Relaxed structures from a DFT study of HF adsorbed on Pt(111)

They can include metastable forms and reference structures, such as a clean host or a free molecule. Learned potentials proposed many of the starting structures, and made any amorphous part.

A slab (FHPt76), relaxed in rev-vdW-DF2 with the first 38 atoms held:
78
Lattice="12.1874 0 0 -6.0937 10.5546 0 0 0 22.5" pbc="T T F"
Pt 0 0 6
Pt 4.811 0.555 6
Pt 9.622 1.111 6
Pt 2.245 1.667 6
Pt 7.056 2.222 6
Pt -0.321 2.777 6
Pt 4.49 3.333 6
Pt 9.301 3.889 6
Pt 1.924 4.444 6
Pt 6.735 5 6
Pt -0.641 5.555 6
Pt 4.169 6.111 6
Pt -3.207 6.666 6
Pt 1.604 7.222 6
Pt 6.414 7.777 6
Pt -0.962 8.333 6
Pt 3.849 8.888 6
Pt -3.528 9.444 6
Pt 1.283 9.999 6
Pt 3.207 0.37 8.283
Pt 8.018 0.926 8.283
Pt 0.641 1.481 8.283
Pt 5.452 2.037 8.283
Pt 10.263 2.592 8.283
Pt 2.886 3.148 8.283
Pt 7.697 3.703 8.283
Pt 0.321 4.259 8.283
Pt 5.132 4.814 8.283
Pt -2.245 5.37 8.283
Pt 2.566 5.925 8.283
Pt 7.377 6.481 8.283
Pt 0 7.036 8.283
Pt 4.811 7.592 8.283
Pt -2.566 8.147 8.283
Pt 2.245 8.703 8.283
Pt -5.132 9.258 8.283
Pt -0.321 9.814 8.283
Pt 4.49 10.369 8.283
Pt 1.607 0.183 10.542
Pt 6.417 0.738 10.543
Pt 11.229 1.294 10.543
Pt 3.852 1.85 10.544
Pt 8.662 2.405 10.543
Pt 1.287 2.96 10.544
Pt 6.097 3.516 10.542
Pt -1.279 4.071 10.543
Pt 3.531 4.627 10.544
Pt 8.342 5.183 10.543
Pt 0.966 5.737 10.542
Pt 5.776 6.294 10.543
Pt -1.6 6.849 10.543
Pt 3.211 7.404 10.543
Pt -4.166 7.96 10.543
Pt 0.645 8.515 10.543
Pt 5.456 9.071 10.543
Pt -1.921 9.627 10.543
Pt 2.89 10.182 10.543
Pt 0.01 0.009 12.836
Pt 4.821 0.563 12.838
Pt 9.631 1.119 12.836
Pt 2.253 1.673 12.839
Pt 7.065 2.23 12.836
Pt -0.313 2.785 12.838
Pt 4.502 3.341 12.838
Pt 9.31 3.897 12.836
Pt 1.932 4.454 12.839
Pt 6.744 5.008 12.836
Pt -0.633 5.563 12.836
Pt 4.178 6.119 12.837
Pt -3.198 6.674 12.836
Pt 1.612 7.229 12.836
Pt 6.423 7.785 12.836
Pt -0.953 8.341 12.836
Pt 3.857 8.896 12.836
Pt -3.519 9.452 12.835
Pt 1.292 10.007 12.836
H 2.826 3.034 15.043
F 2.86 3.089 15.987

A slab (FHPt76), relaxed in rev-vdW-DF2 with the first 38 atoms held:
78
Lattice="12.1874 0 0 -6.0937 10.5546 0 0 0 22.5" pbc="T T F"
Pt 0 0 6
Pt 4.811 0.555 6
Pt 9.622 1.111 6
Pt 2.245 1.667 6
Pt 7.056 2.222 6
Pt -0.321 2.777 6
Pt 4.49 3.333 6
Pt 9.301 3.889 6
Pt 1.924 4.444 6
Pt 6.735 5 6
Pt -0.641 5.555 6
Pt 4.169 6.111 6
Pt -3.207 6.666 6
Pt 1.604 7.222 6
Pt 6.414 7.777 6
Pt -0.962 8.333 6
Pt 3.849 8.888 6
Pt -3.528 9.444 6
Pt 1.283 9.999 6
Pt 3.207 0.37 8.283
Pt 8.018 0.926 8.283
Pt 0.641 1.481 8.283
Pt 5.452 2.037 8.283
Pt 10.263 2.592 8.283
Pt 2.886 3.148 8.283
Pt 7.697 3.703 8.283
Pt 0.321 4.259 8.283
Pt 5.132 4.814 8.283
Pt -2.245 5.37 8.283
Pt 2.566 5.925 8.283
Pt 7.377 6.481 8.283
Pt 0 7.036 8.283
Pt 4.811 7.592 8.283
Pt -2.566 8.147 8.283
Pt 2.245 8.703 8.283
Pt -5.132 9.258 8.283
Pt -0.321 9.814 8.283
Pt 4.49 10.369 8.283
Pt 1.607 0.183 10.542
Pt 6.418 0.738 10.543
Pt 11.229 1.294 10.543
Pt 3.852 1.849 10.544
Pt 8.662 2.405 10.543
Pt 1.287 2.96 10.544
Pt 6.097 3.516 10.542
Pt -1.279 4.071 10.543
Pt 3.531 4.627 10.544
Pt 8.342 5.182 10.543
Pt 0.966 5.737 10.542
Pt 5.776 6.293 10.543
Pt -1.6 6.849 10.543
Pt 3.211 7.404 10.543
Pt -4.166 7.96 10.543
Pt 0.645 8.515 10.543
Pt 5.456 9.071 10.543
Pt -1.921 9.627 10.543
Pt 2.89 10.182 10.543
Pt 0.01 0.008 12.836
Pt 4.821 0.562 12.837
Pt 9.63 1.119 12.836
Pt 2.253 1.672 12.839
Pt 7.064 2.231 12.836
Pt -0.313 2.785 12.838
Pt 4.501 3.341 12.839
Pt 9.31 3.897 12.836
Pt 1.932 4.454 12.839
Pt 6.744 5.008 12.836
Pt -0.632 5.563 12.836
Pt 4.178 6.119 12.838
Pt -3.198 6.674 12.836
Pt 1.613 7.229 12.836
Pt 6.424 7.785 12.836
Pt -0.953 8.34 12.836
Pt 3.858 8.897 12.836
Pt -3.518 9.451 12.835
Pt 1.292 10.008 12.836
H 2.838 3.122 15.04
F 2.849 3.148 15.985

A slab (FHPt76), relaxed in rev-vdW-DF2 with the first 38 atoms held:
78
Lattice="12.1874 0 0 -6.0937 10.5546 0 0 0 22.5" pbc="T T F"
Pt 0 0 6
Pt 4.811 0.555 6
Pt 9.622 1.111 6
Pt 2.245 1.667 6
Pt 7.056 2.222 6
Pt -0.321 2.777 6
Pt 4.49 3.333 6
Pt 9.301 3.889 6
Pt 1.924 4.444 6
Pt 6.735 5 6
Pt -0.641 5.555 6
Pt 4.169 6.111 6
Pt -3.207 6.666 6
Pt 1.604 7.222 6
Pt 6.414 7.777 6
Pt -0.962 8.333 6
Pt 3.849 8.888 6
Pt -3.528 9.444 6
Pt 1.283 9.999 6
Pt 3.207 0.37 8.283
Pt 8.018 0.926 8.283
Pt 0.641 1.481 8.283
Pt 5.452 2.037 8.283
Pt 10.263 2.592 8.283
Pt 2.886 3.148 8.283
Pt 7.697 3.703 8.283
Pt 0.321 4.259 8.283
Pt 5.132 4.814 8.283
Pt -2.245 5.37 8.283
Pt 2.566 5.925 8.283
Pt 7.377 6.481 8.283
Pt 0 7.036 8.283
Pt 4.811 7.592 8.283
Pt -2.566 8.147 8.283
Pt 2.245 8.703 8.283
Pt -5.132 9.258 8.283
Pt -0.321 9.814 8.283
Pt 4.49 10.369 8.283
Pt 1.606 0.183 10.543
Pt 6.418 0.739 10.543
Pt 11.228 1.294 10.543
Pt 3.852 1.849 10.543
Pt 8.663 2.405 10.546
Pt 1.286 2.96 10.543
Pt 6.097 3.516 10.543
Pt -1.28 4.071 10.543
Pt 3.531 4.627 10.543
Pt 8.342 5.182 10.543
Pt 0.965 5.738 10.543
Pt 5.776 6.293 10.543
Pt -1.601 6.849 10.543
Pt 3.21 7.405 10.543
Pt -4.166 7.96 10.543
Pt 0.645 8.516 10.543
Pt 5.455 9.071 10.543
Pt -1.921 9.627 10.543
Pt 2.89 10.182 10.543
Pt 0.008 0.009 12.836
Pt 4.82 0.563 12.836
Pt 9.632 1.117 12.84
Pt 2.254 1.674 12.836
Pt 7.062 2.23 12.839
Pt -0.311 2.785 12.836
Pt 4.499 3.341 12.836
Pt 9.311 3.899 12.839
Pt 1.933 4.452 12.836
Pt 6.743 5.008 12.836
Pt -0.633 5.563 12.836
Pt 4.178 6.119 12.836
Pt -3.199 6.674 12.836
Pt 1.612 7.229 12.836
Pt 6.423 7.786 12.836
Pt -0.954 8.34 12.836
Pt 3.857 8.897 12.836
Pt -3.519 9.452 12.836
Pt 1.291 10.006 12.836
H 8.673 2.367 15.041
F 8.664 2.396 15.986

A slab (FHPt76), relaxed in rev-vdW-DF2 with the first 38 atoms held:
78
Lattice="12.1874 0 0 -6.0937 10.5546 0 0 0 22.5" pbc="T T F"
Pt 0 0 6
Pt 4.811 0.555 6
Pt 9.622 1.111 6
Pt 2.245 1.667 6
Pt 7.056 2.222 6
Pt -0.321 2.777 6
Pt 4.49 3.333 6
Pt 9.301 3.889 6
Pt 1.924 4.444 6
Pt 6.735 5 6
Pt -0.641 5.555 6
Pt 4.169 6.111 6
Pt -3.207 6.666 6
Pt 1.604 7.222 6
Pt 6.414 7.777 6
Pt -0.962 8.333 6
Pt 3.849 8.888 6
Pt -3.528 9.444 6
Pt 1.283 9.999 6
Pt 3.207 0.37 8.283
Pt 8.018 0.926 8.283
Pt 0.641 1.481 8.283
Pt 5.452 2.037 8.283
Pt 10.263 2.592 8.283
Pt 2.886 3.148 8.283
Pt 7.697 3.703 8.283
Pt 0.321 4.259 8.283
Pt 5.132 4.814 8.283
Pt -2.245 5.37 8.283
Pt 2.566 5.925 8.283
Pt 7.377 6.481 8.283
Pt 0 7.036 8.283
Pt 4.811 7.592 8.283
Pt -2.566 8.147 8.283
Pt 2.245 8.703 8.283
Pt -5.132 9.258 8.283
Pt -0.321 9.814 8.283
Pt 4.49 10.369 8.283
Pt 1.607 0.183 10.544
Pt 6.417 0.738 10.543
Pt 11.229 1.294 10.542
Pt 3.852 1.849 10.543
Pt 8.663 2.405 10.543
Pt 1.286 2.96 10.543
Pt 6.097 3.516 10.543
Pt -1.279 4.071 10.543
Pt 3.532 4.627 10.543
Pt 8.342 5.183 10.543
Pt 0.965 5.738 10.543
Pt 5.777 6.294 10.543
Pt -1.601 6.849 10.543
Pt 3.211 7.405 10.543
Pt -4.166 7.96 10.544
Pt 0.644 8.515 10.543
Pt 5.456 9.071 10.545
Pt -1.921 9.626 10.542
Pt 2.89 10.182 10.543
Pt 0.007 0.01 12.839
Pt 4.819 0.563 12.836
Pt 9.63 1.119 12.836
Pt 2.254 1.675 12.837
Pt 7.065 2.23 12.836
Pt -0.312 2.785 12.836
Pt 4.499 3.341 12.836
Pt 9.309 3.896 12.836
Pt 1.933 4.452 12.836
Pt 6.744 5.008 12.836
Pt -0.633 5.563 12.836
Pt 4.179 6.119 12.836
Pt -3.198 6.673 12.838
Pt 1.612 7.229 12.836
Pt 6.422 7.783 12.84
Pt -0.954 8.341 12.836
Pt 3.856 8.896 12.838
Pt -3.517 9.452 12.839
Pt 1.292 10.007 12.836
H -5.15 9.269 15.04
F -5.123 9.298 15.985

A slab (FHPt76), relaxed in rev-vdW-DF2 with the first 38 atoms held:
78
Lattice="12.1874 0 0 -6.0937 10.5546 0 0 0 22.5" pbc="T T F"
Pt 0 0 6
Pt 4.811 0.555 6
Pt 9.622 1.111 6
Pt 2.245 1.667 6
Pt 7.056 2.222 6
Pt -0.321 2.777 6
Pt 4.49 3.333 6
Pt 9.301 3.889 6
Pt 1.924 4.444 6
Pt 6.735 5 6
Pt -0.641 5.555 6
Pt 4.169 6.111 6
Pt -3.207 6.666 6
Pt 1.604 7.222 6
Pt 6.414 7.777 6
Pt -0.962 8.333 6
Pt 3.849 8.888 6
Pt -3.528 9.444 6
Pt 1.283 9.999 6
Pt 3.207 0.37 8.283
Pt 8.018 0.926 8.283
Pt 0.641 1.481 8.283
Pt 5.452 2.037 8.283
Pt 10.263 2.592 8.283
Pt 2.886 3.148 8.283
Pt 7.697 3.703 8.283
Pt 0.321 4.259 8.283
Pt 5.132 4.814 8.283
Pt -2.245 5.37 8.283
Pt 2.566 5.925 8.283
Pt 7.377 6.481 8.283
Pt 0 7.036 8.283
Pt 4.811 7.592 8.283
Pt -2.566 8.147 8.283
Pt 2.245 8.703 8.283
Pt -5.132 9.258 8.283
Pt -0.321 9.814 8.283
Pt 4.49 10.369 8.283
Pt 1.607 0.183 10.543
Pt 6.418 0.738 10.543
Pt 11.228 1.294 10.543
Pt 3.852 1.849 10.543
Pt 8.663 2.405 10.543
Pt 1.286 2.961 10.543
Pt 6.097 3.516 10.543
Pt -1.279 4.072 10.543
Pt 3.531 4.627 10.543
Pt 8.342 5.183 10.543
Pt 0.965 5.739 10.543
Pt 5.776 6.294 10.543
Pt -1.6 6.849 10.543
Pt 3.21 7.405 10.543
Pt -4.166 7.96 10.543
Pt 0.645 8.515 10.546
Pt 5.455 9.071 10.543
Pt -1.921 9.626 10.543
Pt 2.889 10.182 10.543
Pt 0.009 0.009 12.836
Pt 4.819 0.565 12.836
Pt 9.63 1.119 12.836
Pt 2.253 1.675 12.836
Pt 7.064 2.23 12.836
Pt -0.312 2.785 12.836
Pt 4.498 3.342 12.836
Pt 9.309 3.897 12.836
Pt 1.933 4.453 12.836
Pt 6.744 5.008 12.836
Pt -0.633 5.563 12.836
Pt 4.178 6.119 12.836
Pt -3.198 6.674 12.836
Pt 1.613 7.228 12.84
Pt 6.423 7.785 12.836
Pt -0.956 8.341 12.84
Pt 3.858 8.896 12.836
Pt -3.519 9.452 12.836
Pt 1.293 10.01 12.839
H 0.659 8.506 15.036
F 0.655 8.541 15.981
